Relaxed structures from a DFT study of Ta on Si's site in Si (Fd-3m)

They can include metastable forms and reference structures, such as a clean host or a free molecule. Learned potentials proposed many of the starting structures, and made any amorphous part.

A periodic cell (Si215Ta, charge +1), relaxed in HSE06:
216
Lattice="16.3327 0 0 0 0 16.3327 0 -16.3327 0" pbc="T T T"
Si 6.153 -10.144 0.617
Si 3.467 -7.457 0.616
Si 0.686 -15.64 0.678
Si 6.125 -15.64 0.684
Si 11.576 -15.649 0.687
Si 3.416 -12.905 0.668
Si 8.85 -12.93 0.684
Si 14.303 -12.924 0.678
Si 0.705 -10.195 0.667
Si 11.575 -10.211 0.684
Si 8.851 -7.497 0.693
Si 14.303 -7.486 0.684
Si 0.68 -4.761 0.684
Si 6.114 -4.76 0.693
Si 11.612 -4.755 0.729
Si 3.399 -2.036 0.684
Si 8.855 -1.999 0.729
Si 14.294 -2.035 0.687
Si 4.764 -14.273 2.035
Si 10.209 -14.291 2.047
Si 15.656 -14.287 2.042
Si 2.049 -11.561 2.034
Si 12.94 -11.569 2.042
Si 7.489 -11.535 2.007
Si 10.216 -8.855 2.05
Si 4.78 -8.831 2.01
Si 15.67 -8.847 2.035
Si 2.076 -6.121 2.007
Si 7.492 -6.118 2.041
Si 4.755 -3.395 2.05
Si 15.652 -3.401 2.047
Si 2.041 -0.671 2.042
Si 12.956 -6.133 2.068
Si 10.211 -3.4 2.057
Si 7.478 -0.654 2.068
Si 12.93 -0.681 2.05
Si 3.405 -15.64 3.397
Si 8.85 -15.644 3.418
Si 14.294 -15.65 3.404
Si 0.687 -12.924 3.397
Si 6.132 -12.909 3.382
Si 11.576 -12.93 3.402
Si 3.416 -10.195 3.378
Si 8.85 -10.212 3.403
Si 14.303 -10.205 3.397
Si 0.702 -7.479 3.382
Si 6.128 -7.482 3.395
Si 11.574 -7.489 3.409
Si 3.399 -4.761 3.403
Si 8.848 -4.763 3.409
Si 14.3 -4.761 3.418
Si 0.681 -2.035 3.402
Si 6.122 -2.037 3.409
Si 11.57 -2.04 3.417
Si 4.764 -11.562 4.746
Si 2.049 -8.847 4.746
Si 2.041 -14.287 4.76
Si 7.48 -14.286 4.759
Si 12.931 -14.293 4.766
Si 10.209 -11.575 4.763
Si 15.656 -11.57 4.76
Si 12.936 -8.853 4.762
Si 7.485 -8.848 4.756
Si 4.763 -6.125 4.756
Si 10.209 -6.127 4.766
Si 15.657 -6.131 4.759
Si 2.036 -3.401 4.763
Si 7.483 -3.401 4.766
Si 12.927 -3.407 4.776
Si 4.758 -0.674 4.762
Si 10.204 -0.684 4.776
Si 15.65 -0.68 4.766
Si 6.121 -15.657 6.129
Si 11.569 -15.656 6.128
Si 0.679 -15.649 6.122
Si 3.405 -12.924 6.113
Si 8.85 -12.946 6.116
Si 14.294 -12.932 6.122
Si 0.686 -10.205 6.113
Si 6.125 -10.212 6.113
Si 11.576 -10.214 6.122
Si 3.399 -7.486 6.113
Si 8.847 -7.491 6.119
Si 14.286 -7.49 6.129
Si 0.665 -4.76 6.116
Si 6.12 -4.764 6.119
Si 11.562 -4.771 6.136
Si 3.396 -2.034 6.122
Si 8.84 -2.049 6.136
Si 14.288 -2.041 6.128
Si 4.758 -14.29 7.48
Si 10.204 -14.304 7.489
Si 15.65 -14.293 7.485
Si 2.041 -11.569 7.476
Si 7.478 -11.595 7.46
Si 12.93 -11.578 7.486
Si 4.755 -8.856 7.469
Si 10.203 -8.858 7.477
Si 15.654 -8.853 7.48
Si 2.015 -6.133 7.46
Si 7.479 -6.132 7.475
Si 12.912 -6.134 7.504
Si 4.752 -3.408 7.477
Si 10.201 -3.409 7.499
Si 15.639 -3.407 7.489
Si 2.033 -0.681 7.486
Si 7.477 -0.699 7.504
Si 12.926 -0.684 7.49
Si 14.288 -15.656 8.846
Si 3.396 -15.649 8.84
Si 0.681 -12.93 8.84
Si 6.122 -12.936 8.842
Si 11.57 -12.944 8.846
Si 8.855 -10.256 8.804
Si 3.399 -10.211 8.841
Si 14.294 -10.214 8.84
Si 0.675 -7.489 8.842
Si 6.118 -7.493 8.823
Si 3.354 -4.755 8.804
Si 0.666 -2.04 8.846
Si 8.84 -15.663 8.854
Si 11.546 -7.512 8.87
Si 8.829 -4.781 8.855
Si 14.28 -4.771 8.854
Si 6.099 -2.065 8.87
Si 11.564 -2.047 8.852
Si 7.449 -8.932 10.128
Si 4.679 -6.162 10.128
Si 2.036 -14.291 10.207
Si 7.484 -14.293 10.207
Si 12.927 -14.304 10.212
Si 4.756 -11.577 10.2
Si 10.211 -11.585 10.205
Si 15.652 -11.575 10.207
Si 2.033 -8.855 10.2
Si 12.938 -8.858 10.213
Si 15.65 -6.127 10.207
Si 2.026 -3.399 10.205
Si 12.917 -3.409 10.215
Si 4.752 -0.672 10.213
Si 10.201 -0.694 10.215
Si 15.639 -0.684 10.212
Si 10.164 -6.139 10.251
Si 7.472 -3.446 10.251
Si 8.871 -7.744 11.545
Si 5.867 -4.74 11.545
Si 11.562 -15.663 11.576
Si 0.665 -15.644 11.566
Si 6.12 -15.647 11.569
Si 3.399 -12.93 11.566
Si 8.848 -12.937 11.568
Si 14.3 -12.946 11.566
Si 11.612 -10.256 11.561
Si 0.68 -10.212 11.566
Si 6.114 -10.221 11.565
Si 3.39 -7.496 11.565
Si 14.297 -7.491 11.569
Si 0.674 -4.763 11.568
Si 11.561 -4.781 11.587
Si 3.354 -1.998 11.56
Si 8.829 -2.05 11.587
Si 14.28 -2.049 11.576
Ta 7.961 -5.649 12.454
Si 4.763 -14.284 12.931
Si 10.209 -14.293 12.932
Si 15.657 -14.286 12.936
Si 7.492 -11.569 12.924
Si 12.956 -11.596 12.938
Si 2.076 -11.534 12.927
Si 15.66 -8.848 12.931
Si 4.864 -8.747 12.913
Si 2.042 -6.118 12.924
Si 12.941 -6.132 12.937
Si 10.164 -3.446 12.944
Si 15.65 -3.401 12.932
Si 2.015 -0.654 12.938
Si 7.479 -0.67 12.937
Si 12.912 -0.699 12.939
Si 10.288 -8.932 12.967
Si 4.679 -3.323 12.967
Si 6.377 -7.234 14.039
Si 14.286 -15.657 14.295
Si 3.399 -15.64 14.291
Si 8.847 -15.647 14.296
Si 0.702 -12.909 14.284
Si 6.128 -12.922 14.288
Si 11.574 -12.936 14.294
Si 8.851 -10.221 14.302
Si 14.303 -10.212 14.291
Si 3.467 -10.144 14.263
Si 0.689 -7.482 14.288
Si 11.593 -7.493 14.298
Si 3.39 -4.76 14.302
Si 14.297 -4.764 14.296
Si 11.545 -2.065 14.317
Si 0.675 -2.037 14.294
Si 6.118 -2.018 14.298
Si 8.871 -4.74 14.549
Si 4.78 -11.538 15.636
Si 2.073 -8.831 15.636
Si 7.503 -8.747 15.552
Si 4.864 -6.107 15.552
Si 2.049 -14.273 15.652
Si 7.485 -14.284 15.653
Si 12.936 -14.29 15.658
Si 10.216 -11.577 15.66
Si 15.67 -11.562 15.652
Si 12.947 -8.856 15.661
Si 10.288 -6.162 15.737
Si 15.66 -6.126 15.653
Si 2.033 -3.395 15.66
Si 12.938 -3.408 15.663
Si 7.448 -3.323 15.737
Si 4.755 -0.664 15.661
Si 10.203 -0.672 15.663
Si 15.653 -0.674 15.658

A periodic cell (Si215Ta, charge -1, net moment 2 μB), relaxed in HSE06:
216
Lattice="16.3327 0 0 0 0 16.3327 0 -16.3327 0" pbc="T T T"
Si 0.68 -15.653 0.68
Si 6.132 -15.651 0.688
Si 11.568 -15.651 0.681
Si 3.402 -12.93 0.68
Si 8.848 -12.93 0.68
Si 14.29 -12.929 0.681
Si 0.682 -10.201 0.688
Si 6.124 -10.208 0.68
Si 11.568 -10.209 0.68
Si 3.403 -7.485 0.68
Si 8.847 -7.486 0.68
Si 14.29 -7.493 0.688
Si 0.681 -4.765 0.681
Si 6.124 -4.764 0.68
Si 11.569 -4.764 0.68
Si 3.404 -2.043 0.681
Si 8.84 -2.043 0.688
Si 14.291 -2.042 0.68
Si 4.764 -14.29 2.042
Si 10.208 -14.29 2.042
Si 15.652 -14.291 2.042
Si 2.042 -11.569 2.042
Si 7.486 -11.569 2.042
Si 12.929 -11.569 2.042
Si 4.763 -8.847 2.042
Si 10.208 -8.847 2.042
Si 15.652 -8.847 2.042
Si 2.042 -6.125 2.042
Si 7.486 -6.125 2.042
Si 12.929 -6.125 2.042
Si 4.764 -3.404 2.042
Si 10.208 -3.404 2.042
Si 15.652 -3.403 2.042
Si 2.042 -0.681 2.042
Si 7.486 -0.681 2.042
Si 12.93 -0.681 2.042
Si 3.404 -15.651 3.402
Si 8.84 -15.651 3.396
Si 14.291 -15.653 3.404
Si 0.681 -12.929 3.402
Si 6.124 -12.93 3.404
Si 11.569 -12.93 3.403
Si 3.403 -10.209 3.404
Si 8.847 -10.208 3.403
Si 14.29 -10.201 3.396
Si 0.682 -7.493 3.396
Si 6.124 -7.486 3.403
Si 11.568 -7.485 3.404
Si 3.402 -4.764 3.403
Si 8.848 -4.764 3.404
Si 14.29 -4.765 3.402
Si 0.68 -2.042 3.404
Si 6.132 -2.043 3.396
Si 11.568 -2.043 3.402
Si 15.652 -11.554 4.749
Si 15.652 -6.14 4.749
Si 4.779 -0.681 4.749
Si 10.193 -0.681 4.749
Si 2.038 -14.294 4.766
Si 7.486 -14.29 4.764
Si 12.929 -14.291 4.764
Si 4.762 -11.571 4.766
Si 10.208 -11.57 4.764
Si 2.042 -8.847 4.764
Si 7.486 -8.847 4.764
Si 12.929 -8.847 4.764
Si 4.763 -6.124 4.764
Si 10.21 -6.123 4.766
Si 2.042 -3.403 4.764
Si 7.486 -3.404 4.764
Si 12.933 -3.4 4.765
Si 15.652 -0.681 4.766
Si 0.679 -15.654 6.128
Si 6.125 -15.651 6.124
Si 11.547 -15.658 6.103
Si 3.4 -12.932 6.127
Si 8.847 -12.93 6.125
Si 14.296 -12.908 6.103
Si 0.681 -10.207 6.124
Si 6.124 -10.209 6.124
Si 11.569 -10.209 6.125
Si 3.402 -7.486 6.125
Si 8.848 -7.485 6.124
Si 14.29 -7.487 6.124
Si 0.675 -4.786 6.103
Si 6.124 -4.764 6.125
Si 11.571 -4.762 6.127
Si 3.424 -2.036 6.103
Si 8.846 -2.043 6.124
Si 14.292 -2.041 6.128
Si 4.762 -14.294 7.489
Si 10.208 -14.291 7.485
Si 15.646 -14.264 7.459
Si 2.038 -11.571 7.489
Si 7.486 -11.569 7.485
Si 12.929 -11.57 7.485
Si 4.764 -8.847 7.485
Si 10.208 -8.847 7.485
Si 15.652 -8.847 7.486
Si 2.042 -6.124 7.485
Si 7.486 -6.125 7.485
Si 12.933 -6.123 7.489
Si 4.763 -3.403 7.485
Si 10.21 -3.4 7.489
Si 15.658 -3.43 7.459
Si 2.069 -0.686 7.459
Si 7.486 -0.681 7.486
Si 12.903 -0.675 7.459
Si 3.399 -15.654 8.848
Si 8.848 -15.653 8.847
Si 14.212 -15.574 8.769
Si 0.679 -12.933 8.848
Si 6.125 -12.929 8.846
Si 3.404 -10.207 8.846
Si 8.84 -10.201 8.846
Si 14.291 -10.209 8.847
Si 0.68 -7.485 8.847
Si 6.132 -7.493 8.846
Si 11.568 -7.487 8.846
Si 8.846 -4.765 8.846
Si 14.292 -4.761 8.848
Si 0.759 -2.12 8.769
Si 6.124 -2.042 8.847
Si 11.572 -2.041 8.848
Si 11.547 -12.908 8.852
Si 3.425 -4.786 8.852
Si 2.069 -14.264 10.214
Si 7.486 -14.291 10.208
Si 12.903 -14.264 10.202
Si 4.779 -11.554 10.208
Si 10.193 -11.554 10.208
Si 15.652 -11.572 10.208
Si 2.042 -8.847 10.208
Si 7.486 -8.847 10.208
Si 12.93 -8.847 10.208
Si 4.779 -6.14 10.208
Si 10.193 -6.14 10.208
Si 15.652 -6.122 10.208
Si 2.069 -3.43 10.202
Si 7.486 -3.403 10.208
Si 12.903 -3.43 10.214
Si 4.761 -0.681 10.208
Si 10.21 -0.681 10.208
Ta 15.652 -0.681 10.208
Si 6.124 -15.653 11.569
Si 11.572 -15.654 11.568
Si 0.759 -15.574 11.648
Si 3.424 -12.908 11.564
Si 8.846 -12.929 11.57
Si 14.292 -12.933 11.568
Si 0.68 -10.209 11.569
Si 6.132 -10.201 11.571
Si 11.568 -10.207 11.57
Si 3.404 -7.487 11.57
Si 8.84 -7.493 11.571
Si 14.291 -7.485 11.569
Si 0.679 -4.761 11.568
Si 6.125 -4.765 11.57
Si 11.547 -4.786 11.564
Si 14.212 -2.12 11.648
Si 3.399 -2.041 11.568
Si 8.848 -2.042 11.569
Si 4.763 -14.291 12.931
Si 10.21 -14.294 12.927
Si 2.042 -11.57 12.931
Si 7.486 -11.569 12.931
Si 12.933 -11.571 12.927
Si 4.764 -8.847 12.931
Si 10.208 -8.847 12.931
Si 15.652 -8.847 12.931
Si 2.038 -6.123 12.927
Si 7.486 -6.125 12.931
Si 12.929 -6.124 12.931
Si 4.762 -3.4 12.927
Si 10.208 -3.403 12.931
Si 7.486 -0.681 12.931
Si 15.658 -14.264 12.957
Si 15.646 -3.43 12.957
Si 2.069 -0.675 12.957
Si 12.903 -0.686 12.957
Si 3.425 -15.658 14.313
Si 8.846 -15.651 14.292
Si 14.292 -15.654 14.288
Si 0.675 -12.908 14.313
Si 6.124 -12.93 14.291
Si 11.571 -12.932 14.289
Si 3.402 -10.209 14.291
Si 8.848 -10.209 14.292
Si 14.29 -10.207 14.292
Si 0.681 -7.487 14.292
Si 6.124 -7.485 14.292
Si 11.569 -7.486 14.291
Si 3.4 -4.762 14.289
Si 8.847 -4.764 14.291
Si 14.296 -4.786 14.313
Si 0.679 -2.041 14.288
Si 6.125 -2.043 14.292
Si 11.547 -2.036 14.313
Si 15.652 -0.681 15.65
Si 2.042 -14.291 15.652
Si 7.486 -14.29 15.653
Si 12.933 -14.294 15.651
Si 4.763 -11.57 15.652
Si 10.21 -11.571 15.651
Si 15.652 -11.554 15.668
Si 2.042 -8.847 15.653
Si 7.486 -8.847 15.652
Si 12.929 -8.847 15.653
Si 4.762 -6.123 15.651
Si 10.208 -6.124 15.652
Si 15.652 -6.14 15.668
Si 2.038 -3.4 15.651
Si 7.486 -3.404 15.653
Si 12.929 -3.403 15.652
Si 4.779 -0.681 15.668
Si 10.193 -0.681 15.668

A periodic cell (Si215Ta, net moment 1 μB), relaxed in HSE06:
216
Lattice="16.3327 0 0 0 0 16.3327 0 -16.3327 0" pbc="T T T"
Si 0.683 -15.651 0.679
Si 6.126 -15.645 0.681
Si 11.576 -15.646 0.68
Si 3.402 -12.93 0.68
Si 8.852 -12.931 0.681
Si 14.295 -12.925 0.679
Si 0.685 -10.203 0.678
Si 6.127 -10.234 0.7
Si 11.572 -10.204 0.676
Si 3.397 -7.48 0.686
Si 8.844 -7.487 0.679
Si 14.295 -7.483 0.677
Si 0.683 -4.76 0.677
Si 6.134 -4.756 0.679
Si 11.582 -4.763 0.686
Si 3.407 -2.038 0.676
Si 8.851 -2.009 0.7
Si 14.293 -2.039 0.678
Si 4.764 -14.288 2.042
Si 10.214 -14.288 2.041
Si 15.655 -14.288 2.038
Si 2.044 -11.565 2.039
Si 12.934 -11.564 2.038
Si 4.768 -8.845 2.037
Si 10.211 -8.844 2.039
Si 15.655 -8.844 2.038
Si 2.038 -6.12 2.045
Si 7.489 -6.122 2.039
Si 12.94 -6.123 2.045
Si 4.768 -3.399 2.039
Si 10.21 -3.398 2.037
Si 15.656 -3.399 2.038
Si 2.045 -0.679 2.038
Si 12.934 -0.678 2.039
Si 7.491 -11.582 2.054
Si 7.487 -0.661 2.054
Si 3.404 -15.651 3.4
Si 8.853 -15.642 3.407
Si 14.295 -15.649 3.399
Si 0.684 -12.927 3.399
Si 6.126 -12.933 3.407
Si 11.574 -12.925 3.4
Si 3.405 -10.204 3.398
Si 8.851 -10.206 3.401
Si 14.295 -10.205 3.399
Si 0.681 -7.483 3.402
Si 6.128 -7.483 3.399
Si 11.573 -7.483 3.4
Si 3.405 -4.76 3.4
Si 8.851 -4.76 3.399
Si 14.298 -4.76 3.402
Si 0.684 -2.038 3.399
Si 6.128 -2.037 3.401
Si 11.573 -2.039 3.398
Si 2.044 -14.288 4.76
Si 7.489 -14.288 4.76
Si 12.934 -14.288 4.76
Si 4.765 -11.565 4.759
Si 10.213 -11.565 4.761
Si 15.655 -11.566 4.76
Si 2.044 -8.844 4.76
Si 7.489 -8.844 4.76
Si 12.934 -8.844 4.76
Si 4.766 -6.121 4.76
Si 10.212 -6.121 4.76
Si 15.655 -6.121 4.76
Si 2.044 -3.399 4.76
Si 7.489 -3.399 4.76
Si 12.934 -3.399 4.76
Si 4.765 -0.678 4.761
Si 10.213 -0.678 4.759
Si 15.655 -0.677 4.76
Si 11.574 -15.651 6.12
Si 0.684 -15.649 6.121
Si 6.126 -15.642 6.113
Si 3.404 -12.925 6.12
Si 8.853 -12.933 6.113
Si 14.295 -12.927 6.121
Si 0.684 -10.205 6.121
Si 6.128 -10.206 6.119
Si 11.573 -10.203 6.122
Si 3.405 -7.483 6.12
Si 8.851 -7.483 6.121
Si 14.298 -7.483 6.118
Si 0.681 -4.76 6.118
Si 6.128 -4.76 6.121
Si 11.573 -4.76 6.12
Si 3.405 -2.039 6.122
Si 8.851 -2.037 6.119
Si 14.295 -2.038 6.121
Si 4.764 -14.288 7.479
Si 10.214 -14.288 7.479
Si 15.655 -14.288 7.482
Si 2.045 -11.564 7.482
Si 7.487 -11.582 7.466
Si 12.934 -11.565 7.481
Si 4.768 -8.844 7.481
Si 10.21 -8.845 7.483
Si 15.656 -8.844 7.482
Si 2.038 -6.123 7.475
Si 7.489 -6.121 7.481
Si 12.94 -6.12 7.475
Si 4.768 -3.398 7.483
Si 10.211 -3.399 7.481
Si 15.655 -3.399 7.482
Si 2.044 -0.678 7.481
Si 7.491 -0.661 7.466
Si 12.934 -0.679 7.482
Si 14.295 -15.651 8.842
Si 3.402 -15.646 8.84
Si 8.852 -15.645 8.839
Si 0.683 -12.925 8.842
Si 6.126 -12.931 8.839
Si 11.576 -12.929 8.84
Si 3.406 -10.204 8.844
Si 8.851 -10.234 8.82
Si 14.293 -10.203 8.842
Si 0.683 -7.483 8.843
Si 6.134 -7.487 8.841
Si 11.582 -7.48 8.834
Si 3.397 -4.763 8.834
Si 8.844 -4.755 8.841
Si 14.295 -4.76 8.843
Si 0.685 -2.04 8.842
Si 6.127 -2.009 8.82
Si 11.572 -2.038 8.844
Si 2.041 -14.288 10.202
Si 7.489 -14.288 10.201
Si 12.937 -14.288 10.202
Si 4.764 -11.572 10.202
Si 10.214 -11.573 10.202
Si 15.655 -11.565 10.203
Si 7.486 -8.887 10.172
Si 2.044 -8.844 10.205
Si 12.933 -8.844 10.206
Si 4.751 -6.136 10.188
Si 10.227 -6.107 10.188
Si 15.655 -6.121 10.204
Si 2.046 -3.398 10.206
Si 7.492 -3.356 10.172
Si 12.934 -3.399 10.205
Si 4.764 -0.67 10.202
Si 10.214 -0.671 10.202
Si 15.656 -0.678 10.203
Si 8.931 -7.583 11.484
Si 6.047 -4.66 11.484
Si 0.676 -15.643 11.563
Si 6.127 -15.645 11.564
Si 11.577 -15.645 11.564
Si 3.402 -12.931 11.564
Si 8.852 -12.931 11.564
Si 14.302 -12.933 11.563
Si 0.682 -10.206 11.565
Si 6.127 -10.219 11.563
Si 11.595 -10.233 11.565
Si 3.404 -7.487 11.571
Si 14.295 -7.483 11.565
Si 0.684 -4.76 11.565
Si 11.574 -4.756 11.571
Si 3.383 -2.009 11.565
Si 8.852 -2.024 11.563
Si 14.296 -2.037 11.565
Si 4.764 -14.288 12.926
Si 10.214 -14.288 12.926
Si 15.655 -14.288 12.926
Si 2.029 -11.582 12.924
Si 7.489 -11.574 12.926
Si 12.949 -11.582 12.929
Si 4.736 -8.886 12.923
Si 10.242 -8.886 12.93
Si 15.655 -8.844 12.926
Si 2.044 -6.122 12.926
Ta 7.489 -6.121 12.926
Si 12.934 -6.121 12.926
Si 4.736 -3.357 12.93
Si 10.242 -3.356 12.923
Si 15.656 -3.399 12.926
Si 2.029 -0.661 12.929
Si 7.489 -0.669 12.926
Si 12.949 -0.661 12.924
Si 3.402 -15.645 14.289
Si 8.852 -15.645 14.289
Si 14.302 -15.643 14.29
Si 0.676 -12.933 14.29
Si 6.127 -12.931 14.289
Si 11.577 -12.931 14.289
Si 3.383 -10.234 14.288
Si 8.852 -10.219 14.289
Si 14.296 -10.206 14.288
Si 0.684 -7.483 14.288
Si 11.574 -7.487 14.281
Si 3.404 -4.756 14.281
Si 14.295 -4.76 14.288
Si 0.682 -2.037 14.288
Si 6.127 -2.024 14.289
Si 11.595 -2.009 14.288
Si 6.047 -7.583 14.369
Si 8.931 -4.66 14.369
Si 2.046 -8.844 15.647
Si 12.934 -8.844 15.648
Si 15.655 -6.121 15.649
Si 2.044 -3.399 15.648
Si 12.933 -3.398 15.647
Si 2.041 -14.288 15.651
Si 7.489 -14.288 15.651
Si 12.937 -14.288 15.651
Si 4.764 -11.573 15.651
Si 10.214 -11.572 15.651
Si 15.656 -11.564 15.65
Si 7.492 -8.887 15.681
Si 4.751 -6.107 15.665
Si 10.227 -6.136 15.665
Si 7.486 -3.356 15.681
Si 4.764 -0.671 15.651
Si 10.214 -0.67 15.651
Si 15.655 -0.678 15.65

A periodic cell (Si215Ta, net moment 1 μB), relaxed in HSE06:
216
Lattice="16.3327 0 0 0 0 16.3327 0 -16.3327 0" pbc="T T T"
Si 0.682 -15.651 0.684
Si 11.565 -15.65 0.684
Si 6.133 -15.65 0.687
Si 3.406 -12.927 0.683
Si 8.846 -12.928 0.678
Si 14.29 -12.926 0.684
Si 0.683 -10.2 0.687
Si 6.125 -10.208 0.68
Si 11.568 -10.207 0.678
Si 3.405 -7.487 0.678
Si 8.847 -7.486 0.68
Si 14.289 -7.494 0.687
Si 0.682 -4.768 0.684
Si 6.126 -4.765 0.678
Si 11.566 -4.767 0.683
Si 3.407 -2.043 0.684
Si 8.839 -2.044 0.687
Si 14.29 -2.043 0.684
Si 4.768 -14.288 2.041
Si 10.205 -14.288 2.041
Si 15.652 -14.288 2.041
Si 2.044 -11.565 2.041
Si 7.486 -11.568 2.041
Si 12.928 -11.565 2.041
Si 4.764 -8.847 2.041
Si 10.208 -8.847 2.041
Si 15.652 -8.847 2.041
Si 2.044 -6.128 2.041
Si 7.486 -6.125 2.041
Si 12.928 -6.128 2.041
Si 4.768 -3.405 2.041
Si 10.204 -3.405 2.041
Si 15.652 -3.405 2.041
Si 2.045 -0.68 2.041
Si 7.486 -0.68 2.041
Si 12.927 -0.68 2.041
Si 3.407 -15.65 3.399
Si 14.29 -15.651 3.399
Si 8.839 -15.65 3.396
Si 0.682 -12.926 3.399
Si 6.126 -12.928 3.404
Si 11.566 -12.927 3.4
Si 3.405 -10.207 3.404
Si 8.847 -10.207 3.402
Si 14.289 -10.2 3.396
Si 0.683 -7.494 3.396
Si 6.125 -7.486 3.402
Si 11.568 -7.487 3.404
Si 3.406 -4.767 3.4
Si 8.846 -4.765 3.404
Si 14.29 -4.768 3.399
Si 0.682 -2.043 3.399
Si 6.133 -2.044 3.396
Si 11.565 -2.043 3.399
Si 15.655 -11.553 4.747
Si 15.65 -6.141 4.747
Si 4.78 -0.678 4.748
Si 10.192 -0.683 4.747
Si 2.045 -14.288 4.757
Si 7.487 -14.289 4.765
Si 12.928 -14.288 4.756
Si 4.764 -11.569 4.765
Si 10.207 -11.568 4.764
Si 2.044 -8.846 4.765
Si 7.486 -8.847 4.763
Si 12.928 -8.848 4.765
Si 4.765 -6.125 4.764
Si 10.208 -6.125 4.765
Si 2.044 -3.405 4.756
Si 7.485 -3.404 4.765
Si 12.928 -3.405 4.757
Si 15.652 -0.68 4.755
Si 0.682 -15.65 6.11
Si 6.127 -15.652 6.123
Si 11.547 -15.651 6.096
Si 3.402 -12.93 6.125
Si 8.848 -12.929 6.126
Si 14.291 -12.906 6.095
Si 0.681 -10.206 6.123
Si 6.125 -10.208 6.124
Si 11.568 -10.209 6.126
Si 3.404 -7.485 6.126
Si 8.847 -7.486 6.125
Si 14.291 -7.488 6.123
Si 0.682 -4.787 6.095
Si 6.124 -4.765 6.126
Si 11.57 -4.763 6.125
Si 3.425 -2.042 6.096
Si 8.845 -2.042 6.123
Si 14.29 -2.043 6.11
Si 15.655 -14.259 7.442
Si 15.649 -3.435 7.442
Si 2.073 -0.677 7.443
Si 12.899 -0.684 7.443
Si 4.765 -14.292 7.485
Si 10.209 -14.292 7.485
Si 2.041 -11.568 7.485
Si 7.486 -11.568 7.485
Si 12.932 -11.569 7.485
Si 4.765 -8.847 7.485
Si 10.207 -8.847 7.485
Si 15.652 -8.847 7.486
Si 2.04 -6.124 7.485
Si 7.486 -6.125 7.485
Si 12.931 -6.125 7.485
Si 4.763 -3.401 7.485
Si 10.208 -3.402 7.485
Si 7.486 -0.68 7.486
Si 14.21 -15.57 8.746
Si 0.762 -2.123 8.746
Si 3.405 -15.658 8.842
Si 8.847 -15.652 8.846
Si 0.675 -12.928 8.842
Si 6.126 -12.929 8.846
Si 11.56 -12.921 8.849
Si 3.404 -10.207 8.846
Si 8.844 -10.205 8.846
Si 14.291 -10.208 8.846
Si 0.681 -7.486 8.846
Si 6.128 -7.489 8.846
Si 11.569 -7.487 8.846
Si 3.412 -4.773 8.849
Si 8.846 -4.764 8.846
Si 14.298 -4.766 8.842
Si 6.125 -2.042 8.846
Si 11.567 -2.035 8.842
Si 2.058 -14.274 10.194
Si 7.486 -14.29 10.208
Si 12.914 -14.275 10.222
Si 4.771 -11.562 10.207
Si 10.201 -11.562 10.209
Si 15.652 -11.568 10.208
Si 2.043 -8.847 10.208
Si 7.486 -8.847 10.208
Si 12.929 -8.847 10.208
Si 4.771 -6.132 10.209
Si 10.201 -6.132 10.207
Si 15.652 -6.126 10.208
Si 2.058 -3.419 10.222
Si 7.486 -3.403 10.208
Si 12.914 -3.419 10.194
Si 4.765 -0.68 10.208
Si 10.207 -0.68 10.208
Ta 15.652 -0.68 10.208
Si 6.125 -15.652 11.569
Si 11.567 -15.658 11.573
Si 3.412 -12.92 11.566
Si 8.846 -12.929 11.57
Si 14.298 -12.928 11.574
Si 0.681 -10.208 11.569
Si 6.128 -10.205 11.57
Si 11.569 -10.207 11.57
Si 3.403 -7.487 11.57
Si 8.844 -7.489 11.57
Si 14.291 -7.486 11.569
Si 0.675 -4.766 11.574
Si 6.126 -4.764 11.569
Si 11.56 -4.773 11.566
Si 3.405 -2.035 11.573
Si 8.847 -2.042 11.569
Si 0.762 -15.57 11.669
Si 14.21 -2.123 11.669
Si 4.763 -14.292 12.931
Si 10.208 -14.292 12.93
Si 2.04 -11.569 12.931
Si 7.486 -11.568 12.93
Si 12.931 -11.568 12.93
Si 4.765 -8.847 12.93
Si 10.207 -8.847 12.93
Si 15.652 -8.847 12.93
Si 2.041 -6.125 12.93
Si 7.486 -6.125 12.93
Si 12.932 -6.124 12.931
Si 4.764 -3.402 12.93
Si 10.209 -3.401 12.931
Si 7.486 -0.68 12.93
Si 15.65 -14.259 12.973
Si 15.655 -3.435 12.973
Si 2.073 -0.684 12.973
Si 12.899 -0.677 12.973
Si 3.426 -15.651 14.32
Si 8.845 -15.652 14.292
Si 14.29 -15.65 14.305
Si 0.682 -12.906 14.32
Si 6.124 -12.929 14.29
Si 11.57 -12.93 14.291
Si 3.404 -10.209 14.29
Si 8.847 -10.208 14.291
Si 14.291 -10.206 14.292
Si 0.681 -7.488 14.292
Si 6.125 -7.486 14.291
Si 11.568 -7.485 14.29
Si 3.402 -4.763 14.291
Si 8.848 -4.765 14.29
Si 14.291 -4.787 14.32
Si 0.682 -2.043 14.305
Si 6.127 -2.042 14.292
Si 11.546 -2.042 14.32
Si 2.044 -14.288 15.66
Si 7.485 -14.289 15.651
Si 12.928 -14.288 15.659
Si 4.765 -11.568 15.651
Si 10.208 -11.569 15.651
Si 15.65 -11.553 15.668
Si 2.044 -8.847 15.651
Si 7.486 -8.847 15.652
Si 12.929 -8.846 15.651
Si 4.764 -6.125 15.651
Si 10.207 -6.125 15.651
Si 15.655 -6.141 15.668
Si 2.045 -3.405 15.659
Si 7.487 -3.404 15.651
Si 12.928 -3.405 15.66
Si 4.78 -0.683 15.668
Si 10.192 -0.678 15.668
Si 15.652 -0.68 15.66
